Relaxed structures from a DFT study of an O vacancy near the interface of amorphous Al2O3 on amorphous In3GaZn2O8

They can include metastable forms and reference structures, such as a clean host or a free molecule. Learned potentials proposed many of the starting structures, and made any amorphous part.

A periodic cell (Al52Ga10In30O157Zn20, charge +1, net moment 1 μB), relaxed in r2SCAN:
269
Lattice="11 0 0 0 11 0 0 0 26.1985" pbc="T T T"
O 0.328 10.055 0.218
O 7.53 9.464 0.258
In 8.237 3.507 0.406
In 2.554 3.744 0.647
O 5.538 7.154 0.63
Zn 6.913 0.223 0.816
Zn 3.588 0.334 0.781
O 9.23 5.167 1.03
Ga 5.726 5.264 1.049
In 3.469 7.457 1.121
In 9.384 9.095 1.096
O 5.969 3.188 1.155
O 1.314 7.717 1.173
O 3.849 5.213 1.43
In 0.095 6.012 1.443
Zn 0.045 2.449 1.634
O 9.179 2.248 1.741
O 3.263 9.674 1.764
O 3.284 2.037 1.92
Zn 1.326 9.703 1.964
O 1.034 4.003 2.3
O 5.833 0.13 2.439
O 9.439 7.482 2.433
O 0.853 0.805 2.562
O 8.841 10.518 2.587
Zn 8.45 5.723 2.72
In 5.327 2.131 2.802
O 6.52 5.619 2.761
O 3.939 7.253 3.193
Zn 4.098 5.178 3.426
Ga 10.322 0.113 3.492
Ga 2.325 1.55 3.475
Zn 8.867 2.748 3.558
O 0.225 9.448 3.637
In 4.267 9.478 3.602
O 0.564 6.521 3.664
O 7.158 1.981 3.966
O 9.439 4.524 4.058
Ga 10.175 7.743 4.144
O 4.673 3.512 4.224
O 6.155 8.93 4.154
In 7.249 10.71 4.151
O 3.512 0.385 4.318
Zn 2.316 7.123 4.315
In 0.637 4.454 4.366
In 6.392 6.91 4.549
O 10.041 1.502 4.624
O 1.747 2.59 4.892
O 2.653 5.295 4.875
O 8.514 7.153 5.045
O 2.959 8.712 5.254
Zn 1.176 9.469 5.364
In 6.306 2.901 5.637
O 8.784 10.179 5.627
O 6.812 5.021 5.666
O 10.823 8.119 5.922
O 6.263 0.463 5.967
Zn 4.247 0.572 6.103
In 8.926 5.051 6.08
In 3.162 3.846 6.183
O 5.249 7.087 6.339
O 0.095 4.836 6.401
In 9.14 1.078 6.479
Zn 1.161 1.546 6.49
O 4.564 2.424 6.703
O 8.136 2.99 6.755
O 1.256 10.646 6.823
In 8.837 8.447 6.882
Zn 0.374 6.612 7.091
In 3.866 8.307 7.179
Zn 5.835 5.535 7.286
O 10.646 1.836 7.614
O 2.168 2.725 7.708
O 9.352 6.493 7.67
O 4.235 10.364 7.71
O 1.772 7.834 7.931
In 6.384 10.783 7.98
O 4.153 4.803 8.089
O 7.206 8.823 8.192
Ga 0.98 9.573 8.255
O 8.305 0.595 8.367
In 3.931 2.695 8.844
O 10.217 9.248 8.831
O 5.871 1.71 8.907
In 7.705 2.808 8.85
O 6.849 4.887 8.862
In 0.373 3.186 8.967
Zn 8.632 5.659 9.258
O 4.253 8.072 9.346
O 9.399 3.884 9.648
Zn 2.387 7.308 9.784
O 1.75 10.065 9.851
In 3.846 10.147 9.922
In 9.446 0.104 10.027
In 4.97 5.321 10.004
O 1.898 3.92 10.099
In 6.72 8.355 10.179
O 5.945 10.344 10.273
Ga 10.283 8.087 10.362
O 3.322 1.264 10.529
O 10.842 1.565 10.463
O 8.626 7.235 10.457
O 0.669 6.96 10.648
O 4.947 3.383 10.686
Zn 6.142 1.308 10.84
O 8.033 1.594 10.838
Zn 1.476 0.756 10.88
O 3.33 6.2 11.16
O 6.128 6.573 11.181
O 9.914 9.56 11.51
In 9.31 2.928 11.749
In 1.572 5.107 11.763
Ga 3.816 2.554 11.853
Zn 7.999 6.316 12.129
O 3.696 9.573 12.057
In 4.55 7.498 12.298
O 10.887 4.022 12.371
O 7.977 4.465 12.515
O 6.28 8.721 12.576
O 5.156 1.38 12.682
O 2.912 3.693 12.891
Zn 5.358 10.405 12.864
O 9.959 1.391 13.274
Ga 9.909 8.966 13.264
Ga 0.792 1.366 13.469
O 8.669 7.583 13.467
In 2.393 9.323 13.642
O 0.576 8.29 13.725
O 1.079 5.543 14.047
O 3.448 7.476 13.99
Al 10.995 4.178 14.105
O 5.654 3.915 14.153
Al 7.54 4.204 14.204
Ga 5.88 2.084 14.266
Zn 3.784 4.437 14.4
O 7.674 2.411 14.472
In 7.126 8.561 14.538
O 1.408 10.958 14.485
O 6.277 10.522 14.628
O 0.902 2.775 14.664
O 9.406 9.917 14.79
O 9.452 4.508 14.898
Al 0.738 6.992 14.927
In 9.128 1.073 15.204
O 7.272 5.67 15.294
O 3.059 9.352 15.686
O 10.19 7.207 15.821
O 5.195 1.577 15.937
O 4.037 5.748 15.892
Al 8.962 5.918 15.892
Al 3.639 7.61 15.853
O 5.626 7.675 15.885
O 2.984 3.515 16.241
O 1.907 6.883 16.212
Al 1.844 10.514 16.245
Al 6.104 0.068 16.292
Al 5.772 5.837 16.343
Al 9.771 8.928 16.269
Al 1.2 2.612 16.435
O 8.066 8.491 16.572
O 10.369 2.045 16.664
Al 2.325 5.178 16.677
O 7.791 0.394 16.762
O 2.039 1.134 16.861
O 0.29 9.71 16.888
Al 4.501 2.879 16.973
O 0.621 4.285 16.972
O 5.729 4.165 17.184
Al 9.773 3.549 17.411
O 5.471 9.825 17.36
O 8.873 5.118 17.463
Al 6.535 8.265 17.456
O 8.028 2.858 17.831
O 3.851 7.732 17.846
O 6.619 6.404 17.917
Al 7.255 4.436 18.087
O 2.586 10.247 18.181
Al 7.893 1.202 18.337
Al 4.078 9.386 18.343
O 2.519 5.284 18.429
O 4.176 2.041 18.46
Al 0.822 9.614 18.643
Al 2.513 1.125 18.713
O 1.409 2.572 18.811
Al 2.695 6.947 18.934
O 6.435 0.594 19.146
Al 1.099 4.359 19.112
O 1.314 7.994 19.133
O 10.18 3.486 19.19
O 6.802 8.547 19.216
O 10.14 9.092 19.248
O 9.314 0.867 19.348
O 0.017 5.745 19.43
O 0.786 0.203 19.541
Al 10.869 1.842 19.541
Al 7.189 6.811 19.664
O 7.481 4.755 19.84
Al 10.649 7.437 19.891
Al 5.051 1.553 19.968
Al 9.41 5.042 19.964
O 8.903 6.815 20.01
O 4.505 9.364 20.131
Al 6.353 9.993 20.283
Al 9.456 10.339 20.256
O 3.327 0.881 20.396
O 3.398 6.781 20.541
O 5.902 6.401 20.845
O 1.81 4.314 20.907
O 5.892 2.847 20.959
O 7.946 10.213 21.061
O 0.416 1.896 21.276
Al 6.103 4.651 21.313
Al 4.795 7.771 21.293
O 5.544 0.377 21.381
Al 0.933 0.183 21.46
O 2.056 9.819 21.544
Al 3.77 10.489 21.483
O 9.806 4.641 21.639
Al 2.912 5.505 21.65
O 0.13 7.427 21.608
O 10.39 10.395 21.73
O 6.139 8.794 21.955
Al 1.34 3.093 22.098
O 4.333 4.581 22.205
Al 6.476 1.69 22.302
Al 1.67 8.154 22.393
Al 0.079 5.762 22.535
O 3.596 8.262 22.586
O 8.139 2.285 22.693
Al 7.524 9.576 22.654
O 7.15 4.857 22.822
O 1.855 6.304 22.814
O 2.733 2.409 23.009
Al 8.782 4.082 22.978
O 0.606 4.044 23.34
O 3.951 10.91 23.296
O 0.985 0.406 23.434
Al 10.421 9.998 23.434
Al 4.11 3.403 23.517
O 8.944 8.9 23.476
O 6.998 0.081 23.569
O 5.556 2.388 23.688
O 9.792 5.892 23.781
Al 2.618 0.852 23.885
O 0.706 8.793 23.866
O 4.959 6.417 24.094
Al 6.512 5.752 24.237
Al 4.097 7.888 24.22
Al 8.502 1.484 24.265
Al 9.206 7.38 24.431
Al 5.378 10.787 24.354
O 9.802 0.314 24.575
O 9.305 3.355 24.607
O 7.509 7.107 24.849
O 5.343 9.082 24.819
Al 0.035 3.845 24.973
O 3.978 3.385 25.302
Al 0.497 0.598 25.377
O 2.776 8.037 25.362
O 2.318 0.613 25.564
Al 5.654 2.577 25.595
O 6.563 4.594 25.578
Al 0.978 8.394 25.634
O 7.429 1.772 25.665
O 5.154 0.752 25.834
O 10.22 7.763 25.818
Al 6.505 8.202 25.834
O 0.42 2.325 25.873
O 0.99 4.942 25.979

A periodic cell (Al52Ga10In30O157Zn20, charge +2), relaxed in r2SCAN:
269
Lattice="11 0 0 0 11 0 0 0 26.1985" pbc="T T T"
O 0.316 10.069 0.218
O 7.53 9.468 0.28
In 8.236 3.489 0.421
O 5.536 7.16 0.628
In 2.564 3.738 0.663
Zn 6.884 0.228 0.785
Zn 3.572 0.345 0.77
O 9.248 5.152 1
Ga 5.739 5.276 1.041
In 3.459 7.447 1.095
In 9.39 9.096 1.11
O 5.987 3.187 1.163
O 1.309 7.73 1.159
O 3.868 5.203 1.436
In 0.103 6.018 1.42
Zn 0.058 2.397 1.627
O 9.19 2.218 1.74
O 3.286 9.67 1.735
Zn 1.35 9.714 1.942
O 3.317 2.021 1.95
O 1.062 3.945 2.284
O 9.479 7.464 2.435
O 5.868 0.104 2.454
O 0.884 0.782 2.593
O 8.912 10.494 2.639
Zn 8.498 5.686 2.706
In 5.366 2.115 2.809
O 6.559 5.617 2.753
O 3.982 7.256 3.15
Zn 4.182 5.168 3.421
Ga 2.366 1.509 3.503
In 4.358 9.446 3.533
Ga 10.381 0.08 3.563
Zn 8.928 2.708 3.565
O 0.625 6.49 3.635
O 0.294 9.416 3.645
O 7.216 1.945 3.953
O 9.499 4.492 4.017
Ga 10.261 7.719 4.133
O 6.231 8.91 4.172
In 7.328 10.689 4.154
O 3.548 0.312 4.308
O 4.752 3.501 4.256
In 0.708 4.41 4.322
Zn 2.379 7.095 4.279
In 6.504 6.887 4.533
O 10.124 1.497 4.683
O 2.711 5.264 4.835
O 1.813 2.529 4.953
O 8.617 7.121 5.054
O 3.071 8.655 5.244
Zn 1.313 9.449 5.309
O 6.946 4.929 5.642
O 8.899 10.162 5.638
In 6.408 2.822 5.653
O 10.949 8.088 5.931
O 6.358 0.446 5.971
Zn 4.334 0.453 6.057
In 3.237 3.818 6.143
In 9.034 5 6.056
O 0.164 4.762 6.331
O 5.365 6.985 6.3
In 9.309 1.022 6.553
Zn 1.281 1.523 6.624
O 4.6 2.32 6.651
O 8.273 2.912 6.792
O 1.418 10.594 6.804
In 8.96 8.394 6.861
Zn 0.487 6.511 7.038
In 3.977 8.194 7.132
Zn 6.005 5.463 7.256
O 9.479 6.428 7.67
O 4.371 10.264 7.674
O 2.216 2.807 7.788
O 10.799 1.518 7.931
O 1.899 7.675 7.883
O 4.279 4.741 7.976
In 6.522 10.731 7.956
O 7.286 8.751 8.082
Ga 1.065 9.41 8.129
O 8.41 0.523 8.403
In 4.133 2.605 8.713
O 10.333 9.197 8.812
O 6.011 1.651 8.942
In 7.83 2.764 8.876
O 6.971 4.846 8.88
In 0.556 2.919 9.245
Zn 8.79 5.576 9.251
O 4.492 7.932 9.288
O 9.574 3.785 9.724
O 1.975 9.629 9.738
Zn 2.365 7.455 9.838
In 4.03 10.107 9.828
In 4.957 5.392 9.883
In 9.661 0.152 10.005
In 6.673 8.223 9.998
O 6.067 10.254 10.246
O 3.334 1.264 10.316
O 1.986 3.8 10.411
O 8.629 7.197 10.417
Ga 10.271 8.072 10.356
O 4.872 3.464 10.589
O 0.636 6.917 10.687
O 0.25 1.268 10.794
O 8.139 1.598 10.817
Zn 6.184 1.295 10.904
Zn 1.784 0.187 10.968
O 3.279 6.242 11.121
O 6.15 6.526 11.202
Ga 3.36 2.874 11.43
O 9.972 9.564 11.49
In 9.187 2.998 11.869
In 1.468 5.243 11.883
O 3.296 10.111 12.004
Zn 7.994 6.371 12.122
In 4.585 7.19 12.436
O 10.856 3.963 12.453
O 5.225 1.388 12.604
O 7.932 4.541 12.579
O 5.883 8.739 12.713
O 2.827 3.748 12.921
Zn 5.139 10.491 12.921
O 9.822 1.42 13.332
Ga 9.827 9.056 13.265
O 8.516 7.742 13.404
In 2.335 9.286 13.603
Ga 0.56 1.439 13.712
O 0.48 8.355 13.759
O 0.934 5.642 14.032
O 3.324 7.45 13.973
Ga 5.797 2.131 14.18
O 5.595 3.985 14.168
Al 10.911 4.243 14.183
Al 7.45 4.268 14.259
O 1.409 0.027 14.386
O 7.594 2.478 14.479
Zn 3.716 4.361 14.455
In 6.981 8.628 14.545
O 6.223 10.587 14.651
O 0.859 2.869 14.754
O 9.355 10.001 14.804
O 9.366 4.56 14.964
Al 0.637 7.067 14.966
In 8.961 1.119 15.279
O 7.193 5.741 15.324
O 2.976 9.369 15.631
O 10.085 7.268 15.828
O 5.13 1.646 15.898
O 3.954 5.778 15.899
Al 3.557 7.633 15.873
O 5.522 7.711 15.9
Al 8.867 5.981 15.951
O 1.826 6.922 16.221
Al 1.791 10.539 16.216
Al 6.008 0.133 16.304
O 2.92 3.553 16.286
Al 9.681 8.992 16.273
Al 5.685 5.879 16.375
Al 1.147 2.663 16.561
O 7.975 8.541 16.558
O 10.293 2.087 16.683
Al 2.258 5.224 16.696
O 7.693 0.428 16.813
O 1.986 1.149 16.825
O 0.234 9.748 16.858
Al 4.45 2.908 16.983
O 0.54 4.362 16.961
O 5.66 4.209 17.208
Al 9.7 3.603 17.418
O 5.387 9.871 17.36
O 8.8 5.171 17.51
Al 6.458 8.315 17.463
O 7.962 2.902 17.842
O 3.772 7.77 17.846
O 6.547 6.452 17.931
Al 7.183 4.477 18.116
O 2.529 10.268 18.151
Al 7.821 1.252 18.378
O 2.45 5.326 18.442
Al 4.017 9.417 18.365
O 4.119 2.047 18.455
Al 0.762 9.65 18.622
Al 2.456 1.132 18.701
O 1.344 2.612 18.71
Al 2.628 6.986 18.95
Al 1.033 4.405 19.132
O 1.251 8.037 19.133
O 6.37 0.629 19.166
O 10.139 3.529 19.191
O 6.74 8.595 19.216
O 10.079 9.138 19.227
O 9.26 0.909 19.356
O 10.959 5.792 19.44
O 0.747 0.248 19.507
Al 10.814 1.876 19.524
Al 7.13 6.863 19.675
O 7.429 4.791 19.858
Al 10.591 7.484 19.901
Al 4.987 1.584 19.984
Al 9.351 5.089 19.971
O 8.844 6.864 20.019
O 4.448 9.394 20.138
Al 6.298 10.029 20.299
Al 9.403 10.376 20.256
O 3.259 0.909 20.397
O 3.346 6.814 20.544
O 1.775 4.326 20.893
O 5.851 6.434 20.852
O 5.847 2.874 20.96
O 7.898 10.249 21.064
O 0.399 1.933 21.242
Al 6.062 4.681 21.324
Al 4.747 7.8 21.298
O 5.482 0.408 21.389
Al 0.905 0.217 21.452
O 2.013 9.84 21.531
Al 3.721 10.515 21.492
O 9.768 4.673 21.635
Al 2.873 5.525 21.645
O 0.08 7.466 21.613
O 10.357 10.432 21.715
O 6.095 8.827 21.948
Al 1.311 3.115 22.1
O 4.295 4.609 22.206
Al 6.445 1.712 22.304
Al 1.633 8.18 22.39
Al 0.036 5.788 22.532
O 3.557 8.288 22.59
O 8.111 2.31 22.684
Al 7.486 9.596 22.656
O 7.118 4.881 22.823
O 1.81 6.326 22.8
O 2.711 2.444 23.01
Al 8.754 4.111 22.982
O 0.57 4.066 23.335
O 3.913 10.927 23.303
O 0.964 0.449 23.413
Al 10.382 10.012 23.417
Al 4.088 3.434 23.525
O 8.91 8.914 23.464
O 6.959 0.101 23.558
O 5.532 2.415 23.689
O 9.754 5.905 23.781
Al 2.592 0.888 23.885
O 0.679 8.829 23.86
O 4.935 6.435 24.094
Al 6.489 5.77 24.244
Al 4.08 7.91 24.216
Al 8.498 1.52 24.255
Al 5.348 10.806 24.349
Al 9.18 7.399 24.43
O 9.78 0.325 24.56
O 9.286 3.362 24.601
O 5.33 9.101 24.822
O 7.487 7.124 24.85
Al 0.019 3.854 24.977
O 3.967 3.394 25.312
O 2.755 8.05 25.348
Al 0.472 0.605 25.362
O 2.293 0.633 25.562
Al 5.65 2.597 25.593
O 6.551 4.598 25.576
Al 0.961 8.414 25.623
O 7.418 1.779 25.655
O 5.142 0.768 25.834
O 10.206 7.776 25.81
Al 6.495 8.221 25.839
O 0.391 2.326 25.863
O 0.999 4.939 25.979

A periodic cell (Al52Ga10In30O157Zn20, charge +2), relaxed in r2SCAN:
269
Lattice="11 0 0 0 11 0 0 0 26.1985" pbc="T T T"
O 0.319 10.062 0.22
O 7.534 9.471 0.266
In 8.247 3.517 0.397
In 2.556 3.762 0.634
O 5.546 7.159 0.62
Zn 6.903 0.228 0.808
Zn 3.579 0.353 0.768
O 9.221 5.181 1.027
Ga 5.733 5.275 1.04
In 3.476 7.463 1.108
In 9.394 9.112 1.081
O 5.979 3.208 1.16
O 1.322 7.732 1.172
O 3.854 5.224 1.427
In 0.085 6.039 1.407
Zn 0.052 2.463 1.618
O 9.188 2.255 1.74
O 3.266 9.688 1.746
O 3.29 2.051 1.924
Zn 1.33 9.714 1.952
O 1.039 4.016 2.286
O 9.447 7.5 2.423
O 5.838 0.125 2.457
O 0.855 0.825 2.568
O 8.851 10.522 2.603
Zn 8.45 5.743 2.712
In 5.333 2.139 2.793
O 6.517 5.636 2.769
O 3.963 7.275 3.181
Zn 4.12 5.186 3.413
Ga 10.328 0.139 3.495
Ga 2.332 1.561 3.474
Zn 8.88 2.749 3.554
O 0.232 9.466 3.632
In 4.301 9.493 3.557
O 0.572 6.543 3.665
O 7.168 1.981 3.96
O 9.44 4.53 4.042
Ga 10.191 7.766 4.13
O 4.687 3.519 4.232
O 6.159 8.955 4.221
In 7.269 10.723 4.156
O 3.508 0.377 4.305
In 0.638 4.469 4.333
Zn 2.334 7.14 4.288
In 6.396 6.919 4.546
O 10.048 1.512 4.657
O 2.654 5.307 4.841
O 1.755 2.592 4.907
O 8.531 7.159 5.034
O 2.985 8.725 5.244
Zn 1.215 9.505 5.317
In 6.32 2.89 5.631
O 8.793 10.199 5.647
O 6.83 5.004 5.673
O 10.846 8.147 5.931
O 6.296 0.506 6.003
Zn 4.272 0.522 6.062
In 8.935 5.049 6.057
In 3.148 3.864 6.151
O 5.242 7.046 6.328
O 0.094 4.81 6.379
In 9.149 1.073 6.515
Zn 1.167 1.571 6.509
O 4.529 2.392 6.651
O 8.145 2.979 6.792
O 1.299 10.651 6.812
In 8.841 8.441 6.853
Zn 0.38 6.585 7.037
In 3.887 8.313 7.147
Zn 5.847 5.51 7.282
O 10.674 1.747 7.691
O 9.35 6.478 7.659
O 4.25 10.386 7.727
O 2.125 2.813 7.763
O 1.781 7.772 7.892
O 4.144 4.767 8.043
In 6.39 10.809 8.014
O 7.172 8.835 8.084
Ga 0.917 9.477 8.137
O 8.291 0.637 8.442
In 3.993 2.617 8.702
O 10.176 9.235 8.786
In 7.717 2.817 8.884
O 6.811 4.864 8.903
O 5.869 1.71 8.989
In 0.323 3.143 9.026
Zn 8.613 5.647 9.235
O 4.327 8.054 9.284
O 9.413 3.896 9.699
Zn 2.297 7.453 9.789
O 1.788 9.822 9.759
In 3.882 10.164 9.931
In 4.843 5.351 9.965
In 6.552 8.251 9.976
In 9.249 0.138 10.185
Ga 10.152 8.107 10.305
O 5.97 10.272 10.327
O 3.079 1.271 10.426
O 1.742 3.857 10.355
O 8.506 7.247 10.4
Zn 1.303 0.531 10.453
O 10.765 1.511 10.59
O 0.543 6.992 10.642
O 4.686 3.395 10.65
O 7.922 1.719 10.943
Zn 5.947 1.706 10.985
O 3.192 6.291 11.093
O 6.018 6.566 11.168
Ga 3.043 2.935 11.395
O 9.845 9.558 11.511
In 9.261 2.98 11.887
In 1.363 5.363 11.87
O 3.639 9.552 12.019
Zn 7.892 6.375 12.096
In 4.463 7.488 12.319
O 10.751 4.149 12.519
O 7.891 4.537 12.577
O 5.098 1.252 12.664
O 6.181 8.633 12.733
Zn 5.49 10.391 12.682
O 2.755 3.945 12.833
Ga 9.911 8.9 13.258
O 8.661 7.548 13.448
O 9.807 1.423 13.475
O 0.597 8.314 13.72
In 2.4 9.403 13.667
O 3.368 7.481 14.013
O 5.416 3.983 14.116
Al 7.203 4.237 14.148
O 1.063 5.626 14.1
Ga 5.58 2.132 14.174
Al 0.073 4.195 14.236
O 7.402 2.482 14.38
Zn 3.584 4.531 14.401
Ga 0.2 1.346 14.644
In 7.13 8.497 14.582
O 6.51 10.59 14.648
O 1.328 10.942 14.616
O 1.124 2.893 14.763
O 9.419 9.859 14.78
In 8.431 0.775 14.905
Al 0.747 7.066 14.988
O 9.642 4.377 15.264
O 7.281 5.627 15.309
O 3.136 9.401 15.669
O 10.17 7.217 15.83
O 5.115 1.567 15.905
O 4.028 5.792 15.926
Al 3.648 7.641 15.871
O 5.629 7.68 15.902
Al 8.975 5.886 15.956
Al 6.017 0.072 16.311
O 3.043 3.58 16.341
O 1.913 6.952 16.268
Al 9.777 8.934 16.311
Al 1.903 10.488 16.327
Al 5.762 5.849 16.398
O 10.541 1.965 16.498
Al 1.387 2.692 16.626
O 8.065 8.506 16.596
Al 2.372 5.256 16.747
O 7.703 0.367 16.808
O 2.171 1.13 16.86
O 0.317 9.679 16.914
Al 4.534 2.88 17.007
O 0.701 4.354 17.037
Al 9.815 3.558 17.153
O 5.765 4.16 17.182
O 5.444 9.822 17.372
Al 6.537 8.28 17.485
O 8.881 5.153 17.554
O 8.089 2.837 17.692
O 6.604 6.433 17.927
O 3.858 7.739 17.872
Al 7.303 4.385 18.082
O 2.593 10.218 18.188
Al 7.905 1.224 18.334
Al 4.088 9.376 18.397
O 4.221 2.032 18.485
O 2.556 5.318 18.488
Al 2.553 1.104 18.731
O 1.454 2.578 18.713
Al 0.816 9.607 18.672
Al 2.707 6.975 18.987
O 10.214 3.478 19.055
Al 1.083 4.384 19.067
O 6.46 0.614 19.173
O 1.317 8.004 19.183
O 6.809 8.566 19.234
O 9.33 0.873 19.322
O 10.13 9.101 19.254
O 0.026 5.763 19.432
O 0.81 0.225 19.508
Al 10.88 1.858 19.481
Al 7.187 6.814 19.663
O 7.473 4.707 19.827
Al 9.416 5.021 19.874
Al 10.63 7.439 19.907
Al 5.069 1.547 20.001
O 8.896 6.801 19.993
O 4.518 9.364 20.159
Al 6.363 10.002 20.311
Al 9.447 10.356 20.256
O 3.337 0.868 20.408
O 3.421 6.8 20.578
O 5.92 6.396 20.849
O 1.814 4.312 20.882
O 5.897 2.839 20.982
O 7.952 10.235 21.083
O 0.436 1.918 21.216
Al 6.118 4.642 21.308
Al 4.82 7.761 21.333
Al 0.941 0.206 21.439
O 5.549 0.37 21.403
O 2.044 9.827 21.532
Al 3.768 10.467 21.512
O 9.807 4.631 21.578
Al 2.915 5.496 21.642
O 0.106 7.446 21.62
O 10.398 10.421 21.715
O 6.161 8.791 21.975
Al 1.34 3.103 22.076
O 4.339 4.582 22.203
Al 6.491 1.686 22.318
Al 1.665 8.162 22.386
Al 0.068 5.762 22.491
O 3.6 8.312 22.591
O 8.152 2.29 22.69
Al 7.537 9.588 22.674
O 7.159 4.857 22.816
O 1.849 6.31 22.789
O 2.73 2.424 23.002
Al 8.801 4.099 22.95
O 0.591 4.048 23.314
O 3.947 10.926 23.311
O 0.98 0.435 23.414
Al 10.434 10.019 23.419
Al 4.116 3.404 23.51
O 8.963 8.912 23.48
O 7.002 0.091 23.583
O 5.558 2.386 23.697
O 9.775 5.883 23.739
Al 2.61 0.871 23.879
O 0.718 8.817 23.863
O 4.98 6.455 24.055
Al 6.522 5.763 24.221
Al 4.106 7.916 24.218
Al 8.517 1.509 24.268
Al 9.219 7.378 24.413
Al 5.38 10.81 24.362
O 9.807 0.326 24.574
O 9.309 3.364 24.601
O 7.522 7.114 24.844
O 5.346 9.105 24.833
Al 0.039 3.852 24.953
O 3.979 3.395 25.298
Al 0.491 0.61 25.372
O 2.78 8.036 25.357
O 2.307 0.615 25.557
Al 5.663 2.598 25.593
O 6.556 4.603 25.567
Al 0.986 8.401 25.623
O 7.435 1.785 25.668
O 10.236 7.747 25.809
Al 6.516 8.209 25.826
O 5.16 0.77 25.85
O 0.427 2.338 25.865
O 0.988 4.954 25.962
